Relaxed structures: Fm-3m Pt(100) on P43212 Cu2S(101)

6 cells of Pt(100) on 1 of Cu2S(101), with [001] along [010]; the film is strained by +0.8% and +0.0% in the plane and −0.6% along its normal. The learned potential PET-MAD placed the film on the substrate, for up to three pairs of terminations. DFT then relaxed up to 6 Å on each side of the interface, with the rest of the substrate held and the rest of the film rigid, and the same atoms of each slab alone.

The strained slab of Fm-3m Pt(100) alone (Pt36), relaxed in r2SCAN+rVV10:
36
Lattice="3.9683 0 0 0 11.8035 0 0 0 23.04" pbc="T T F"
Pt 1.642 1.957 6.732
Pt 3.627 3.924 6.732
Pt 1.643 5.891 6.732
Pt 3.627 7.858 6.732
Pt 1.643 9.826 6.731
Pt 3.627 11.793 6.731
Pt 3.626 1.956 8.628
Pt 1.642 3.924 8.628
Pt 3.627 5.891 8.628
Pt 1.643 7.858 8.628
Pt 3.627 9.825 8.628
Pt 1.642 11.793 8.628
Pt 1.641 1.956 10.557
Pt 3.626 3.923 10.557
Pt 1.642 5.891 10.557
Pt 3.626 7.858 10.557
Pt 1.642 9.825 10.557
Pt 3.626 11.793 10.556
Pt 3.625 1.956 12.492
Pt 1.641 3.924 12.492
Pt 3.625 5.891 12.492
Pt 1.641 7.858 12.492
Pt 3.625 9.825 12.492
Pt 1.641 11.793 12.492
Pt 1.642 1.956 14.44
Pt 3.626 3.923 14.44
Pt 1.642 5.89 14.44
Pt 3.626 7.858 14.44
Pt 1.642 9.825 14.44
Pt 3.626 11.792 14.44
Pt 3.625 1.957 16.34
Pt 1.641 3.924 16.34
Pt 3.625 5.891 16.34
Pt 1.641 7.858 16.34
Pt 3.625 9.826 16.34
Pt 1.641 11.793 16.34
